Relaxed point defects in Co4Ir3 (Immm)

Each is one defect in a periodic cell, named by the atoms that it adds and removes. Nearby atoms may have rearranged, and its site needn't be the most stable one. Unless it was free, the lattice is the bulk crystal's, which may come from another functional.

Ti in place of one Co atom (Co63Ir48Ti, net moment 3.6 μB), relaxed in r2SCAN:
112
Lattice="-5.3107 7.2127 0 0 14.4255 0 0 28.851 -18.3159" pbc="T T T"
Co -1.332 30.656 -16.996
Co -3.979 34.259 -16.996
Co -1.33 34.262 -16.993
Co -3.979 37.869 -16.996
Co -1.33 37.865 -16.993
Co -3.981 41.475 -16.993
Co -1.332 41.471 -16.996
Co -3.981 45.078 -16.993
Ir 0 25.236 -15.66
Ir 0 28.851 -15.685
Ir -2.655 32.457 -15.659
Ir 0 32.466 -15.66
Ir 0 36.064 -15.659
Ir -2.655 39.67 -15.659
Ir -2.656 28.851 -15.65
Ir -2.655 36.064 -15.65
Co -1.316 27.047 -14.397
Co -3.985 30.649 -14.387
Co -1.316 30.655 -14.397
Co -3.995 34.26 -14.397
Co -1.326 34.266 -14.387
Co -3.995 37.868 -14.397
Co -1.326 37.862 -14.387
Co -3.985 41.478 -14.387
Co 0 28.851 -13.175
Co 0 21.638 -13.094
Co -2.655 25.245 -13.119
Co 0 25.243 -13.106
Co -2.628 28.851 -13.08
Co -2.655 32.457 -13.119
Co 0 32.459 -13.106
Co -2.683 36.064 -13.08
Ir -1.33 23.445 -11.823
Ir -3.981 27.044 -11.823
Ir -1.339 27.025 -11.842
Ir -3.981 30.658 -11.823
Ir -1.339 30.677 -11.842
Ir -3.972 34.237 -11.842
Ir -1.33 34.257 -11.823
Ir -3.972 37.89 -11.842
Co 0 18.021 -10.481
Co -2.591 21.638 -10.488
Co 0 21.638 -10.483
Co -2.655 25.245 -10.49
Co 0 25.256 -10.481
Co -2.72 28.851 -10.488
Ti 0 28.851 -10.48
Co -2.655 32.457 -10.49
Ir -1.327 19.824 -9.154
Ir -1.327 23.453 -9.154
Ir -3.983 27.037 -9.154
Ir -3.983 30.665 -9.154
Ir -1.341 16.242 -9.149
Ir -3.97 19.822 -9.149
Ir -3.97 23.454 -9.149
Ir -1.341 27.035 -9.149
Co 0 14.425 -7.806
Co -2.655 18.032 -7.769
Co 0 18.025 -7.822
Co -2.66 21.638 -7.837
Co 0 21.638 -7.83
Co -2.655 25.245 -7.769
Co 0 25.251 -7.822
Co -2.65 28.851 -7.837
Ir -1.329 12.625 -6.485
Ir -3.983 16.227 -6.489
Ir -1.329 16.226 -6.485
Ir -3.982 19.838 -6.485
Ir -1.327 19.837 -6.489
Ir -3.982 23.439 -6.485
Ir -1.327 23.44 -6.489
Ir -3.983 27.05 -6.489
Co 0 10.815 -5.218
Co -2.659 14.425 -5.213
Co 0 14.425 -5.208
Co -2.655 18.032 -5.215
Co 0 18.036 -5.218
Co -2.652 21.638 -5.213
Co 0 21.638 -5.221
Co -2.655 25.245 -5.215
Co -1.327 9.014 -3.927
Co -3.984 12.624 -3.927
Co -1.326 12.62 -3.924
Co -3.984 16.227 -3.927
Co -1.326 16.231 -3.924
Co -3.984 19.833 -3.924
Co -1.327 19.837 -3.927
Co -3.984 23.443 -3.924
Ir 0 7.213 -2.659
Ir -2.655 10.819 -2.662
Ir 0 10.815 -2.658
Ir -2.655 14.425 -2.66
Ir 0 14.425 -2.664
Ir -2.655 18.032 -2.662
Ir 0 18.036 -2.658
Ir -2.656 21.638 -2.66
Co -1.329 5.41 -1.325
Co -3.985 9.016 -1.326
Co -1.329 9.016 -1.325
Co -3.982 12.622 -1.325
Co -1.326 12.622 -1.326
Co -3.982 16.229 -1.325
Co -1.326 16.229 -1.326
Co -3.985 19.835 -1.326
Ir 0 3.609 0
Ir -2.656 7.213 0.001
Ir 0 7.213 -0.002
Ir -2.655 10.819 -0.004
Ir 0 10.817 0
Ir -2.655 14.425 0.001
Ir 0 14.425 -0.01
Ir -2.655 18.032 -0.004

Ti in place of one Ir atom (Co64Ir47Ti), relaxed in r2SCAN:
112
Lattice="-5.3107 7.2127 0 0 14.4255 0 0 28.851 -18.3159" pbc="T T T"
Co -1.371 30.678 -16.969
Co -3.934 34.238 -16.969
Co -1.312 34.254 -16.992
Co -3.933 37.893 -16.969
Co -1.312 37.876 -16.992
Co -3.995 41.467 -16.992
Co -1.369 41.453 -16.97
Co -3.995 45.089 -16.991
Ir -2.649 28.852 -15.663
Ir -5.308 32.483 -15.653
Ir -5.308 36.065 -15.695
Ir -2.657 36.065 -15.664
Ir -5.308 39.647 -15.653
Ir -5.308 43.278 -15.659
Ir -2.653 32.459 -15.623
Ir -2.652 39.672 -15.623
Co -1.324 27.058 -14.37
Co -1.325 30.646 -14.37
Co -3.988 30.655 -14.383
Co -3.981 34.27 -14.372
Co -1.319 34.262 -14.383
Co -3.98 37.86 -14.372
Co -1.319 37.868 -14.383
Co -3.988 41.475 -14.383
Co -2.654 25.246 -13.085
Co -5.309 28.852 -13.089
Co -2.67 28.852 -13.092
Co -5.309 32.461 -13.088
Co -2.653 32.458 -13.085
Co -5.308 36.065 -13.095
Co -2.636 36.065 -13.092
Co -5.309 39.668 -13.088
Ir -1.325 23.445 -11.822
Ir -3.982 27.047 -11.821
Ir -1.328 27.056 -11.82
Ir -1.328 30.648 -11.82
Ir -3.982 30.657 -11.821
Ir -3.98 34.268 -11.819
Ir -1.325 34.259 -11.822
Ir -3.979 37.861 -11.819
Co -2.652 21.639 -10.487
Co -5.309 25.243 -10.481
Co -2.654 25.246 -10.487
Co -5.309 28.852 -10.482
Co -2.655 28.852 -10.486
Co -5.309 32.46 -10.481
Co -2.654 32.458 -10.486
Co -5.309 36.065 -10.478
Ir -1.327 16.23 -9.157
Ir -3.981 19.836 -9.157
Ir -1.326 19.834 -9.157
Ir -3.981 23.443 -9.157
Ir -1.326 23.444 -9.157
Ir -3.982 27.047 -9.157
Ir -1.327 27.049 -9.157
Ir -3.982 30.657 -9.157
Co -2.654 18.033 -7.828
Co -5.309 21.639 -7.837
Co -2.652 21.639 -7.828
Co -5.309 25.244 -7.833
Co -2.654 25.246 -7.828
Co -5.309 28.852 -7.833
Co -2.655 28.852 -7.828
Co -5.309 32.46 -7.833
Ir -1.328 12.63 -6.495
Ir -3.982 16.232 -6.493
Ir -1.328 16.223 -6.495
Ir -3.979 19.843 -6.495
Ir -1.325 19.834 -6.493
Ir -3.979 23.436 -6.495
Ir -1.325 23.445 -6.493
Ir -3.982 27.047 -6.493
Co -2.671 14.427 -5.223
Co -5.309 18.036 -5.226
Co -2.653 18.033 -5.229
Co -5.308 21.64 -5.219
Co -2.636 21.639 -5.223
Co -5.309 25.243 -5.226
Co -2.653 25.246 -5.229
Co -5.309 28.852 -5.225
Co -1.319 9.017 -3.931
Co -3.988 12.624 -3.931
Co -1.324 12.633 -3.944
Co -3.987 16.23 -3.931
Co -1.325 16.22 -3.944
Co -3.982 19.845 -3.943
Co -1.319 19.836 -3.931
Co -3.98 23.434 -3.943
Ir -2.652 10.822 -2.692
Ir -5.308 14.427 -2.655
Ir -2.649 14.426 -2.651
Ir -2.653 18.033 -2.692
Ir -5.308 18.058 -2.661
Ir -2.657 21.639 -2.651
Ir -5.308 25.221 -2.661
Ir -5.308 21.64 -2.618
Co -1.312 5.403 -1.322
Co -3.933 9.042 -1.346
Co -1.313 9.025 -1.322
Co -3.995 12.616 -1.323
Co -1.369 12.601 -1.344
Co -3.994 16.237 -1.323
Co -1.371 16.253 -1.345
Co -3.934 19.812 -1.345
Ir -2.653 3.607 0.001
Ti -5.306 7.216 0.001
Ir -2.675 7.214 0.001
Ir -5.308 10.772 0.001
Ir -2.653 10.821 0.001
Ir -5.308 14.427 0.001
Ir -2.63 14.427 0.001
Ir -5.308 18.081 0.001

Cr in place of one Co atom (Co63CrIr48, net moment 5.1 μB), relaxed in r2SCAN:
112
Lattice="-5.3107 7.2127 0 0 14.4255 0 0 28.851 -18.3159" pbc="T T T"
Ir -5.31 39.672 -18.313
Ir -5.31 43.278 -18.312
Ir -5.31 46.883 -18.313
Co -1.327 30.655 -16.991
Co -3.982 34.262 -16.991
Co -1.327 34.262 -16.988
Co -3.982 37.868 -16.991
Co -1.327 37.868 -16.987
Co -3.982 41.474 -16.987
Co -1.326 41.474 -16.991
Co -3.982 45.081 -16.987
Ir -2.653 28.852 -15.65
Ir -5.309 32.459 -15.653
Ir -2.654 32.459 -15.653
Ir -5.309 36.065 -15.663
Ir -5.309 39.672 -15.653
Ir -2.654 39.672 -15.653
Ir -5.309 43.278 -15.651
Ir -2.654 36.065 -15.65
Co -1.325 27.049 -14.387
Co -3.983 30.653 -14.382
Co -1.326 30.656 -14.387
Co -3.982 34.262 -14.387
Co -1.325 34.263 -14.381
Co -3.981 37.868 -14.387
Co -1.325 37.867 -14.381
Co -3.983 41.477 -14.381
Co -2.653 25.246 -13.104
Co -5.309 28.853 -13.085
Co -2.659 28.853 -13.097
Co -5.306 32.463 -13.096
Co -2.652 32.458 -13.105
Co -5.309 36.065 -13.126
Co -2.643 36.065 -13.097
Co -5.307 39.667 -13.095
Ir -1.324 23.451 -11.822
Ir -3.98 27.043 -11.823
Ir -1.328 27.053 -11.829
Ir -3.979 30.662 -11.823
Ir -1.328 30.652 -11.829
Ir -3.975 34.267 -11.829
Ir -1.324 34.253 -11.822
Ir -3.975 37.864 -11.83
Co -2.626 21.64 -10.48
Co -5.305 25.241 -10.478
Co -2.653 25.246 -10.479
Co -5.308 28.853 -10.476
Co -2.672 28.853 -10.481
Co -5.306 32.463 -10.479
Co -2.653 32.459 -10.48
Cr -5.307 36.065 -10.494
Ir -3.972 19.834 -9.161
Ir -1.325 19.831 -9.159
Ir -3.972 23.445 -9.161
Ir -1.325 23.449 -9.159
Ir -3.979 27.046 -9.159
Ir -1.331 27.045 -9.16
Ir -3.979 30.659 -9.159
Ir -1.331 30.659 -9.16
Co -2.653 18.033 -7.789
Co -5.309 21.639 -7.824
Co -2.654 21.639 -7.831
Co -5.306 25.242 -7.835
Co -2.653 25.247 -7.789
Co -5.31 28.853 -7.83
Co -2.648 28.852 -7.831
Co -5.306 32.462 -7.835
Ir -1.327 12.619 -6.495
Ir -3.981 16.23 -6.493
Ir -1.327 16.234 -6.495
Ir -3.979 19.835 -6.497
Ir -1.325 19.834 -6.492
Ir -3.979 23.444 -6.498
Ir -1.325 23.445 -6.492
Ir -3.981 27.05 -6.493
Co -2.655 14.427 -5.222
Co -5.307 18.03 -5.22
Co -2.655 18.033 -5.218
Co -5.308 21.639 -5.221
Co -2.649 21.639 -5.222
Co -5.307 25.249 -5.221
Co -2.655 25.246 -5.218
Co -5.309 28.853 -5.222
Co -1.324 9.016 -3.929
Co -3.985 12.625 -3.928
Co -1.323 12.623 -3.929
Co -3.985 16.228 -3.928
Co -1.324 16.23 -3.93
Co -3.985 19.837 -3.929
Co -1.323 19.838 -3.929
Co -3.985 23.443 -3.93
Ir -2.654 10.82 -2.664
Ir -5.31 14.427 -2.655
Ir -2.654 14.426 -2.666
Ir -5.31 18.032 -2.658
Ir -2.654 18.033 -2.664
Ir -5.31 21.64 -2.661
Ir -2.654 21.639 -2.665
Ir -5.31 25.247 -2.658
Co -1.329 5.41 -1.324
Co -3.982 9.017 -1.325
Co -1.329 9.018 -1.324
Co -3.98 12.623 -1.323
Co -1.327 12.624 -1.325
Co -3.98 16.23 -1.324
Co -1.328 16.23 -1.325
Co -3.982 19.836 -1.325
Ir -2.655 3.607 0.001
Ir -2.655 7.214 0.002
Ir -2.654 10.82 0.001
Ir -2.654 14.427 0.002
Ir -5.31 21.64 -0.004

Cr in place of one Ir atom (Co64CrIr47, net moment 2.6 μB), relaxed in r2SCAN:
112
Lattice="-5.3107 7.2127 0 0 14.4255 0 0 28.851 -18.3159" pbc="T T T"
Cr 0 28.851 -18.287
Ir 0 32.429 -18.313
Ir -2.655 32.457 -18.313
Ir -2.686 36.064 -18.308
Ir 0 36.064 -18.314
Ir -2.655 39.67 -18.313
Ir 0 39.699 -18.313
Ir -2.625 43.276 -18.308
Co -1.335 30.653 -16.985
Co -3.976 34.261 -16.985
Co -1.326 34.259 -16.993
Co -3.976 37.866 -16.985
Co -1.326 37.868 -16.993
Co -3.984 41.472 -16.993
Co -1.335 41.474 -16.985
Co -3.984 45.081 -16.993
Ir 0 25.248 -15.653
Ir -2.655 28.851 -15.652
Ir 0 28.851 -15.697
Ir 0 32.454 -15.653
Ir -2.655 36.064 -15.652
Ir 0 36.064 -15.66
Ir -2.655 32.457 -15.647
Ir -2.655 39.67 -15.647
Co -1.325 27.053 -14.385
Co -1.325 30.649 -14.385
Co -3.985 30.654 -14.385
Co -3.986 34.265 -14.385
Co -1.326 34.261 -14.385
Co -3.986 37.862 -14.385
Co -1.326 37.866 -14.385
Co -3.985 41.474 -14.385
Co 0 21.638 -13.092
Co -2.655 25.245 -13.092
Co 0 25.247 -13.091
Co -2.659 28.851 -13.091
Co 0 28.851 -13.096
Co -2.655 32.457 -13.092
Co 0 32.455 -13.091
Co -2.651 36.064 -13.091
Ir -1.327 23.443 -11.823
Ir -3.983 27.047 -11.823
Ir -1.328 27.049 -11.824
Ir -3.983 30.655 -11.823
Ir -1.328 30.653 -11.824
Ir -3.983 34.262 -11.824
Ir -1.327 34.259 -11.823
Ir -3.983 37.865 -11.824
Co 0 18.03 -10.484
Co -2.654 21.638 -10.486
Co 0 21.638 -10.484
Co -2.655 25.245 -10.486
Co 0 25.247 -10.484
Co -2.657 28.851 -10.486
Co 0 28.851 -10.484
Co -2.655 32.457 -10.486
Ir -3.983 19.835 -9.159
Ir -1.328 19.834 -9.159
Ir -3.983 23.441 -9.159
Ir -1.328 23.443 -9.159
Ir -3.983 27.047 -9.159
Ir -1.328 27.048 -9.159
Ir -3.983 30.655 -9.159
Ir -1.328 30.654 -9.159
Co 0 14.425 -7.835
Co -2.655 18.032 -7.829
Co 0 18.03 -7.832
Co -2.655 21.638 -7.829
Co 0 21.638 -7.833
Co -2.655 25.245 -7.829
Co 0 25.246 -7.832
Co -2.656 28.851 -7.829
Ir -1.329 12.63 -6.495
Ir -3.984 16.23 -6.493
Ir -1.329 16.221 -6.495
Ir -3.982 19.842 -6.495
Ir -1.327 19.833 -6.493
Ir -3.982 23.434 -6.495
Ir -1.327 23.443 -6.493
Ir -3.984 27.046 -6.493
Co 0 10.821 -5.226
Co -2.67 14.425 -5.22
Co 0 14.425 -5.211
Co -2.655 18.032 -5.227
Co 0 18.03 -5.226
Co -2.64 21.638 -5.22
Co 0 21.638 -5.226
Co -2.655 25.245 -5.227
Co -1.325 9.015 -3.93
Co -3.986 12.624 -3.93
Co -1.328 12.629 -3.941
Co -3.986 16.227 -3.93
Co -1.328 16.222 -3.941
Co -3.983 19.841 -3.941
Co -1.325 19.836 -3.93
Co -3.983 23.435 -3.941
Ir 0 7.213 -2.658
Ir -2.655 10.819 -2.68
Ir 0 10.841 -2.661
Ir -2.655 18.032 -2.68
Ir 0 18.01 -2.661
Ir -2.648 14.425 -2.646
Ir 0 14.425 -2.628
Ir -2.663 21.638 -2.646
Co -1.317 5.406 -1.324
Co -3.954 9.035 -1.334
Co -1.317 9.019 -1.324
Co -3.994 12.619 -1.324
Co -1.357 12.604 -1.334
Co -3.994 16.232 -1.324
Co -1.357 16.247 -1.334
Co -3.954 19.816 -1.334
